Relaxed structures from a DFT study of the gas-phase abstraction AlH(CH3)2 + H → AlH(CH2)(CH3) + H2

They can include metastable forms and fragments. Learned potentials proposed many of the starting structures.

The reactants' complex (1 Al, 2 C and 8 H atoms, doublet), relaxed in ωB97X-D3(BJ):
11
pbc="F F F"
Al -0.214 -0.375 -0.079
C 1.676 -0.54 0.363
H 1.894 -0.113 1.357
H 2.307 0.004 -0.361
H 2.007 -1.59 0.371
C -1.266 1.258 -0.215
H -1.265 1.817 0.737
H -0.856 1.937 -0.982
H -2.315 1.051 -0.478
H -0.831 -1.681 -0.995
H -1.137 -1.768 0.282
